Relaxed structures from a DFT study of the reaction SiH3(g) + H* → SiH4(g) (abstraction by a radical) at a surface Si atom at a step's edge on H-covered 4H-SiC(000-1) with bilayer steps

They can include metastable forms and reference structures, such as a clean host or a free molecule. Learned potentials proposed many of the starting structures, and made any amorphous part.

A slab (C80H72Si80), relaxed in r2SCAN+rVV10 with the first 96 atoms held:
232
Lattice="12.2996 0 0 0 21.3035 0 0 0 25" pbc="T T F"
H 0 0 6
H 3.075 0 6
H 6.15 0 6
H 9.225 0 6
H 1.537 2.663 6
H 4.612 2.663 6
H 7.687 2.663 6
H 10.762 2.663 6
H 0 5.326 6
H 3.075 5.326 6
H 6.15 5.326 6
H 9.225 5.326 6
H 1.537 7.989 6
H 4.612 7.989 6
H 7.687 7.989 6
H 10.762 7.989 6
H 0 10.652 6
H 3.075 10.652 6
H 6.15 10.652 6
H 9.225 10.652 6
H 1.537 13.315 6
H 4.612 13.315 6
H 7.687 13.315 6
H 10.762 13.315 6
H 0 15.978 6
H 3.075 15.978 6
H 6.15 15.978 6
H 9.225 15.978 6
H 1.537 18.641 6
H 4.612 18.641 6
H 7.687 18.641 6
H 10.762 18.641 6
Si 0 0 7.49
Si 3.075 0 7.49
Si 6.15 0 7.49
Si 9.225 0 7.49
Si 1.537 2.663 7.49
Si 4.612 2.663 7.49
Si 7.687 2.663 7.49
Si 10.762 2.663 7.49
Si 0 5.326 7.49
Si 3.075 5.326 7.49
Si 6.15 5.326 7.49
Si 9.225 5.326 7.49
Si 1.537 7.989 7.49
Si 4.612 7.989 7.49
Si 7.687 7.989 7.49
Si 10.762 7.989 7.49
Si 0 10.652 7.49
Si 3.075 10.652 7.49
Si 6.15 10.652 7.49
Si 9.225 10.652 7.49
Si 1.537 13.315 7.49
Si 4.612 13.315 7.49
Si 7.687 13.315 7.49
Si 10.762 13.315 7.49
Si 0 15.978 7.49
Si 3.075 15.978 7.49
Si 6.15 15.978 7.49
Si 9.225 15.978 7.49
Si 1.537 18.641 7.49
Si 4.612 18.641 7.49
Si 7.687 18.641 7.49
Si 10.762 18.641 7.49
C 0 1.775 8.117
C 3.075 1.775 8.117
C 6.15 1.775 8.117
C 9.225 1.775 8.117
C 1.537 4.438 8.117
C 4.612 4.438 8.117
C 7.687 4.438 8.117
C 10.762 4.438 8.117
C 0 7.101 8.117
C 3.075 7.101 8.117
C 6.15 7.101 8.117
C 9.225 7.101 8.117
C 1.537 9.764 8.117
C 4.612 9.764 8.117
C 7.687 9.764 8.117
C 10.762 9.764 8.117
C 0 12.427 8.117
C 3.075 12.427 8.117
C 6.15 12.427 8.117
C 9.225 12.427 8.117
C 1.537 15.09 8.117
C 4.612 15.09 8.117
C 7.687 15.09 8.117
C 10.762 15.09 8.117
C 0 17.753 8.117
C 3.075 17.753 8.117
C 6.15 17.753 8.117
C 9.225 17.753 8.117
C 1.537 20.416 8.117
C 4.612 20.416 8.117
C 7.687 20.416 8.117
C 10.762 20.416 8.117
Si 0 1.779 10.002
Si 3.075 1.779 10.002
Si 6.15 1.779 10.002
Si 9.225 1.779 10.002
Si 1.537 4.441 9.998
Si 4.612 4.441 9.998
Si 7.687 4.441 9.998
Si 10.762 4.441 9.998
Si 0 7.103 10
Si 3.075 7.103 10
Si 6.15 7.103 10
Si 9.225 7.103 10
Si 1.538 9.76 10
Si 4.612 9.76 10
Si 7.687 9.76 10
Si 10.762 9.76 10
Si 0 12.422 9.999
Si 3.075 12.422 9.999
Si 6.15 12.422 9.999
Si 9.225 12.422 9.999
Si 1.537 15.089 10.008
Si 4.612 15.088 10.008
Si 7.687 15.088 10.008
Si 10.762 15.088 10.008
Si 0 17.746 10.014
Si 3.075 17.746 10.014
Si 6.15 17.746 10.014
Si 9.225 17.746 10.014
Si 1.538 20.422 9.986
Si 4.612 20.422 9.986
Si 7.687 20.422 9.986
Si 10.762 20.422 9.986
C 1.538 0.889 10.591
C 4.612 0.889 10.591
C 7.687 0.889 10.591
C 10.762 0.889 10.591
C 0 3.555 10.591
C 3.075 3.555 10.591
C 6.15 3.555 10.591
C 9.225 3.555 10.591
C 1.537 6.216 10.583
C 4.612 6.216 10.583
C 7.687 6.216 10.583
C 10.762 6.216 10.583
C 0 8.874 10.632
C 3.075 8.874 10.632
C 6.15 8.874 10.632
C 9.224 8.874 10.632
C 1.538 11.533 10.63
C 4.612 11.533 10.63
C 7.687 11.533 10.63
C 10.762 11.532 10.63
C 0 14.194 10.628
C 3.075 14.194 10.629
C 6.15 14.194 10.629
C 9.225 14.194 10.629
C 0 19.537 10.567
C 3.075 19.537 10.567
C 6.15 19.537 10.568
C 9.225 19.537 10.567
C 1.537 16.866 10.664
C 4.613 16.866 10.664
C 7.687 16.866 10.664
C 10.762 16.866 10.664
H 1.538 0.883 11.692
H 4.612 0.883 11.692
H 7.687 0.883 11.692
H 10.762 0.883 11.692
H 0 3.558 11.692
H 3.075 3.558 11.693
H 6.15 3.559 11.692
H 9.225 3.558 11.692
H 1.537 6.2 11.682
H 4.613 6.2 11.682
H 7.687 6.2 11.682
H 10.762 6.2 11.682
H 0 19.584 11.661
H 3.075 19.584 11.661
H 6.15 19.584 11.661
H 9.225 19.584 11.661
Si 0 8.868 12.513
Si 3.075 8.868 12.513
Si 6.15 8.868 12.513
Si 9.224 8.868 12.513
Si 1.537 11.516 12.52
Si 4.612 11.516 12.521
Si 7.687 11.516 12.52
Si 10.762 11.516 12.52
Si 0 14.173 12.516
Si 3.075 14.173 12.517
Si 6.15 14.173 12.517
Si 9.225 14.173 12.517
Si 1.537 16.842 12.564
Si 4.612 16.842 12.565
Si 7.687 16.842 12.565
Si 10.762 16.842 12.564
H 0 7.466 13.038
H 3.075 7.466 13.039
H 6.15 7.466 13.038
H 9.224 7.466 13.039
C 1.537 9.736 13.121
C 4.612 9.736 13.121
C 7.687 9.736 13.121
C 10.762 9.736 13.121
C 0 12.397 13.117
C 3.075 12.397 13.117
C 6.15 12.397 13.117
C 9.225 12.397 13.117
C 1.537 15.049 13.115
C 4.612 15.049 13.115
C 7.687 15.049 13.115
C 10.762 15.049 13.115
C 0 17.6 13.313
C 3.075 17.6 13.313
C 6.15 17.6 13.313
C 9.225 17.6 13.313
H 0 18.69 13.3
H 3.075 18.69 13.298
H 6.149 18.691 13.298
H 9.225 18.691 13.299
H 1.538 9.738 14.221
H 4.612 9.738 14.221
H 7.687 9.738 14.22
H 10.762 9.738 14.22
H 0 12.405 14.217
H 3.075 12.405 14.218
H 6.15 12.405 14.218
H 9.225 12.405 14.218
H 1.537 15.038 14.216
H 4.612 15.038 14.216
H 7.688 15.038 14.216
H 10.762 15.038 14.216
H 0 17.3 14.37
H 3.074 17.301 14.37
H 6.149 17.302 14.37
H 9.225 17.301 14.37

A slab (C80H75Si81, net moment 1 μB), relaxed in r2SCAN+rVV10 with the first 96 atoms held:
236
Lattice="12.2996 0 0 0 21.3035 0 0 0 25" pbc="T T F"
H 0 0 6
H 3.075 0 6
H 6.15 0 6
H 9.225 0 6
H 1.537 2.663 6
H 4.612 2.663 6
H 7.687 2.663 6
H 10.762 2.663 6
H 0 5.326 6
H 3.075 5.326 6
H 6.15 5.326 6
H 9.225 5.326 6
H 1.537 7.989 6
H 4.612 7.989 6
H 7.687 7.989 6
H 10.762 7.989 6
H 0 10.652 6
H 3.075 10.652 6
H 6.15 10.652 6
H 9.225 10.652 6
H 1.537 13.315 6
H 4.612 13.315 6
H 7.687 13.315 6
H 10.762 13.315 6
H 0 15.978 6
H 3.075 15.978 6
H 6.15 15.978 6
H 9.225 15.978 6
H 1.537 18.641 6
H 4.612 18.641 6
H 7.687 18.641 6
H 10.762 18.641 6
Si 0 0 7.49
Si 3.075 0 7.49
Si 6.15 0 7.49
Si 9.225 0 7.49
Si 1.537 2.663 7.49
Si 4.612 2.663 7.49
Si 7.687 2.663 7.49
Si 10.762 2.663 7.49
Si 0 5.326 7.49
Si 3.075 5.326 7.49
Si 6.15 5.326 7.49
Si 9.225 5.326 7.49
Si 1.537 7.989 7.49
Si 4.612 7.989 7.49
Si 7.687 7.989 7.49
Si 10.762 7.989 7.49
Si 0 10.652 7.49
Si 3.075 10.652 7.49
Si 6.15 10.652 7.49
Si 9.225 10.652 7.49
Si 1.537 13.315 7.49
Si 4.612 13.315 7.49
Si 7.687 13.315 7.49
Si 10.762 13.315 7.49
Si 0 15.978 7.49
Si 3.075 15.978 7.49
Si 6.15 15.978 7.49
Si 9.225 15.978 7.49
Si 1.537 18.641 7.49
Si 4.612 18.641 7.49
Si 7.687 18.641 7.49
Si 10.762 18.641 7.49
C 0 1.775 8.117
C 3.075 1.775 8.117
C 6.15 1.775 8.117
C 9.225 1.775 8.117
C 1.537 4.438 8.117
C 4.612 4.438 8.117
C 7.687 4.438 8.117
C 10.762 4.438 8.117
C 0 7.101 8.117
C 3.075 7.101 8.117
C 6.15 7.101 8.117
C 9.225 7.101 8.117
C 1.537 9.764 8.117
C 4.612 9.764 8.117
C 7.687 9.764 8.117
C 10.762 9.764 8.117
C 0 12.427 8.117
C 3.075 12.427 8.117
C 6.15 12.427 8.117
C 9.225 12.427 8.117
C 1.537 15.09 8.117
C 4.612 15.09 8.117
C 7.687 15.09 8.117
C 10.762 15.09 8.117
C 0 17.753 8.117
C 3.075 17.753 8.117
C 6.15 17.753 8.117
C 9.225 17.753 8.117
C 1.537 20.416 8.117
C 4.612 20.416 8.117
C 7.687 20.416 8.117
C 10.762 20.416 8.117
Si 0 1.779 10.002
Si 3.075 1.779 10.003
Si 6.15 1.778 10.001
Si 9.225 1.78 10.003
Si 1.538 4.441 9.999
Si 4.612 4.442 9.998
Si 7.688 4.442 9.999
Si 10.762 4.441 9.999
Si 0 7.103 10
Si 3.075 7.103 10
Si 6.149 7.105 10
Si 9.225 7.104 10
Si 1.537 9.76 10
Si 4.61 9.763 9.998
Si 7.69 9.762 9.998
Si 10.762 9.76 10
Si 0 12.422 9.999
Si 3.074 12.422 9.999
Si 6.15 12.42 9.999
Si 9.225 12.422 9.999
Si 1.537 15.088 10.008
Si 4.612 15.088 10.008
Si 7.687 15.088 10.008
Si 10.762 15.088 10.008
Si 0 17.747 10.014
Si 3.075 17.746 10.014
Si 6.15 17.746 10.014
Si 9.225 17.746 10.014
Si 1.538 20.422 9.986
Si 4.612 20.422 9.986
Si 7.687 20.423 9.986
Si 10.762 20.422 9.986
C 1.538 0.889 10.591
C 4.612 0.889 10.591
C 7.687 0.889 10.591
C 10.762 0.889 10.591
C 0 3.555 10.591
C 3.076 3.555 10.592
C 6.149 3.554 10.586
C 9.224 3.555 10.591
C 1.537 6.216 10.582
C 4.613 6.218 10.583
C 7.686 6.219 10.582
C 10.762 6.216 10.583
C 0 8.873 10.632
C 3.075 8.874 10.632
C 6.15 8.881 10.622
C 9.225 8.874 10.633
C 1.537 11.532 10.63
C 4.612 11.533 10.632
C 7.688 11.533 10.632
C 10.762 11.532 10.63
C 0 14.194 10.629
C 3.075 14.194 10.629
C 6.15 14.193 10.629
C 9.225 14.194 10.629
C 0 19.537 10.567
C 3.075 19.536 10.567
C 6.15 19.536 10.567
C 9.225 19.537 10.567
C 1.537 16.866 10.664
C 4.612 16.865 10.664
C 7.687 16.866 10.664
C 10.762 16.866 10.664
H 1.538 0.883 11.692
H 4.613 0.886 11.692
H 7.686 0.886 11.693
H 10.763 0.883 11.692
H 6.146 3.549 11.687
H 0 3.558 11.693
H 3.08 3.559 11.694
H 9.223 3.56 11.693
H 1.537 6.2 11.682
H 4.62 6.207 11.684
H 7.678 6.214 11.683
H 10.761 6.199 11.683
H 0 19.584 11.661
H 3.075 19.584 11.661
H 6.15 19.584 11.661
H 9.225 19.584 11.661
Si 0 8.867 12.512
Si 3.071 8.862 12.513
Si 6.15 8.87 12.502
Si 9.229 8.863 12.513
Si 1.537 11.515 12.521
Si 4.613 11.513 12.52
Si 7.687 11.514 12.52
Si 10.763 11.515 12.521
Si 0 14.172 12.517
Si 3.075 14.172 12.517
Si 6.15 14.17 12.517
Si 9.225 14.172 12.517
Si 1.538 16.842 12.564
Si 4.613 16.841 12.565
Si 7.687 16.841 12.565
Si 10.762 16.842 12.564
H 0 7.466 13.038
H 3.065 7.461 13.035
H 9.235 7.462 13.038
C 1.537 9.735 13.121
C 4.607 9.729 13.127
C 7.693 9.728 13.127
C 10.763 9.735 13.121
C 0 12.397 13.117
C 3.075 12.396 13.118
C 6.15 12.393 13.119
C 9.225 12.396 13.118
C 1.538 15.049 13.115
C 4.613 15.047 13.115
C 7.687 15.047 13.115
C 10.762 15.049 13.115
C 0 17.599 13.314
C 3.075 17.598 13.314
C 6.15 17.598 13.314
C 9.224 17.598 13.314
H 0 18.69 13.302
H 3.076 18.689 13.302
H 6.15 18.689 13.302
H 9.223 18.689 13.302
H 6.079 5.475 13.733
H 7.597 3.593 13.93
H 5.222 3.263 14.242
H 1.537 9.736 14.22
H 4.608 9.731 14.225
H 7.691 9.731 14.226
H 10.764 9.737 14.22
H 0 12.405 14.218
H 3.075 12.405 14.218
H 6.15 12.404 14.219
H 9.225 12.405 14.218
H 1.538 15.037 14.216
H 4.613 15.036 14.216
H 7.687 15.036 14.216
H 10.762 15.037 14.216
H 0 17.298 14.37
H 3.075 17.297 14.37
H 6.15 17.297 14.37
H 9.225 17.297 14.37
Si 6.35 4.205 14.451
H 6.509 4.462 15.904

A slab (C80H71Si80, net moment 1 μB), relaxed in r2SCAN+rVV10 with the first 96 atoms held:
231
Lattice="12.2996 0 0 0 21.3035 0 0 0 25" pbc="T T F"
H 0 0 6
H 3.075 0 6
H 6.15 0 6
H 9.225 0 6
H 1.537 2.663 6
H 4.612 2.663 6
H 7.687 2.663 6
H 10.762 2.663 6
H 0 5.326 6
H 3.075 5.326 6
H 6.15 5.326 6
H 9.225 5.326 6
H 1.537 7.989 6
H 4.612 7.989 6
H 7.687 7.989 6
H 10.762 7.989 6
H 0 10.652 6
H 3.075 10.652 6
H 6.15 10.652 6
H 9.225 10.652 6
H 1.537 13.315 6
H 4.612 13.315 6
H 7.687 13.315 6
H 10.762 13.315 6
H 0 15.978 6
H 3.075 15.978 6
H 6.15 15.978 6
H 9.225 15.978 6
H 1.537 18.641 6
H 4.612 18.641 6
H 7.687 18.641 6
H 10.762 18.641 6
Si 0 0 7.49
Si 3.075 0 7.49
Si 6.15 0 7.49
Si 9.225 0 7.49
Si 1.537 2.663 7.49
Si 4.612 2.663 7.49
Si 7.687 2.663 7.49
Si 10.762 2.663 7.49
Si 0 5.326 7.49
Si 3.075 5.326 7.49
Si 6.15 5.326 7.49
Si 9.225 5.326 7.49
Si 1.537 7.989 7.49
Si 4.612 7.989 7.49
Si 7.687 7.989 7.49
Si 10.762 7.989 7.49
Si 0 10.652 7.49
Si 3.075 10.652 7.49
Si 6.15 10.652 7.49
Si 9.225 10.652 7.49
Si 1.537 13.315 7.49
Si 4.612 13.315 7.49
Si 7.687 13.315 7.49
Si 10.762 13.315 7.49
Si 0 15.978 7.49
Si 3.075 15.978 7.49
Si 6.15 15.978 7.49
Si 9.225 15.978 7.49
Si 1.537 18.641 7.49
Si 4.612 18.641 7.49
Si 7.687 18.641 7.49
Si 10.762 18.641 7.49
C 0 1.775 8.117
C 3.075 1.775 8.117
C 6.15 1.775 8.117
C 9.225 1.775 8.117
C 1.537 4.438 8.117
C 4.612 4.438 8.117
C 7.687 4.438 8.117
C 10.762 4.438 8.117
C 0 7.101 8.117
C 3.075 7.101 8.117
C 6.15 7.101 8.117
C 9.225 7.101 8.117
C 1.537 9.764 8.117
C 4.612 9.764 8.117
C 7.687 9.764 8.117
C 10.762 9.764 8.117
C 0 12.427 8.117
C 3.075 12.427 8.117
C 6.15 12.427 8.117
C 9.225 12.427 8.117
C 1.537 15.09 8.117
C 4.612 15.09 8.117
C 7.687 15.09 8.117
C 10.762 15.09 8.117
C 0 17.753 8.117
C 3.075 17.753 8.117
C 6.15 17.753 8.117
C 9.225 17.753 8.117
C 1.537 20.416 8.117
C 4.612 20.416 8.117
C 7.687 20.416 8.117
C 10.762 20.416 8.117
Si 0 1.779 10.002
Si 3.075 1.779 10.002
Si 6.15 1.779 10.002
Si 9.225 1.779 10.002
Si 1.538 4.441 9.998
Si 4.613 4.442 9.999
Si 7.687 4.442 9.999
Si 10.762 4.441 9.998
Si 0 7.103 10
Si 3.075 7.103 10
Si 6.15 7.105 10
Si 9.224 7.103 10
Si 1.537 9.76 10
Si 4.61 9.762 9.998
Si 7.689 9.762 9.998
Si 10.762 9.76 10
Si 0 12.422 9.999
Si 3.074 12.422 9.999
Si 6.15 12.42 9.999
Si 9.225 12.422 9.999
Si 1.537 15.088 10.008
Si 4.612 15.088 10.008
Si 7.687 15.088 10.008
Si 10.762 15.088 10.008
Si 0 17.746 10.014
Si 3.075 17.746 10.014
Si 6.15 17.746 10.014
Si 9.225 17.746 10.014
Si 1.538 20.422 9.986
Si 4.612 20.422 9.986
Si 7.687 20.422 9.986
Si 10.762 20.422 9.986
C 1.537 0.889 10.59
C 4.612 0.889 10.59
C 7.687 0.889 10.59
C 10.762 0.889 10.59
C 0 3.555 10.591
C 3.075 3.555 10.591
C 6.15 3.555 10.591
C 9.225 3.555 10.591
C 1.537 6.216 10.582
C 4.614 6.217 10.583
C 7.686 6.217 10.583
C 10.762 6.216 10.582
C 0 8.874 10.632
C 3.075 8.874 10.632
C 6.15 8.881 10.623
C 9.225 8.874 10.632
C 1.537 11.533 10.63
C 4.612 11.533 10.632
C 7.688 11.533 10.632
C 10.762 11.533 10.63
C 0 14.194 10.628
C 3.075 14.194 10.629
C 6.15 14.193 10.629
C 9.225 14.194 10.629
C 0 19.537 10.567
C 3.075 19.536 10.567
C 6.15 19.536 10.567
C 9.225 19.536 10.567
C 1.537 16.866 10.664
C 4.612 16.865 10.664
C 7.687 16.865 10.664
C 10.762 16.866 10.664
H 1.537 0.883 11.692
H 4.612 0.883 11.692
H 7.687 0.883 11.692
H 10.762 0.883 11.692
H 0 3.559 11.692
H 3.075 3.559 11.693
H 6.15 3.558 11.693
H 9.225 3.559 11.693
H 1.537 6.2 11.682
H 4.621 6.21 11.684
H 7.678 6.21 11.684
H 10.762 6.2 11.682
H 0 19.584 11.661
H 3.075 19.584 11.661
H 6.15 19.584 11.661
H 9.225 19.584 11.661
Si 0 8.868 12.512
Si 3.071 8.863 12.513
Si 6.15 8.869 12.504
Si 9.229 8.863 12.513
Si 1.537 11.515 12.52
Si 4.613 11.513 12.52
Si 7.687 11.513 12.52
Si 10.762 11.515 12.52
Si 0 14.172 12.517
Si 3.075 14.172 12.517
Si 6.15 14.17 12.517
Si 9.225 14.172 12.517
Si 1.538 16.842 12.564
Si 4.613 16.841 12.564
Si 7.687 16.841 12.564
Si 10.762 16.842 12.564
H 0 7.466 13.037
H 3.062 7.462 13.036
H 9.238 7.462 13.036
C 1.536 9.736 13.121
C 4.607 9.729 13.127
C 7.693 9.729 13.127
C 10.763 9.736 13.121
C 0 12.397 13.117
C 3.075 12.396 13.118
C 6.15 12.393 13.118
C 9.225 12.396 13.118
C 1.538 15.049 13.115
C 4.613 15.047 13.115
C 7.687 15.047 13.115
C 10.762 15.049 13.115
C 0 17.599 13.314
C 3.075 17.598 13.314
C 6.15 17.598 13.314
C 9.224 17.598 13.314
H 0 18.69 13.302
H 3.076 18.689 13.302
H 6.15 18.689 13.302
H 9.223 18.689 13.302
H 1.536 9.737 14.22
H 4.608 9.732 14.225
H 7.691 9.732 14.225
H 10.763 9.737 14.22
H 0 12.405 14.217
H 3.075 12.404 14.218
H 6.15 12.404 14.219
H 9.225 12.404 14.218
H 1.537 15.037 14.216
H 4.613 15.036 14.216
H 7.687 15.036 14.216
H 10.762 15.037 14.216
H 0 17.298 14.37
H 3.075 17.297 14.37
H 6.15 17.297 14.37
H 9.225 17.297 14.37
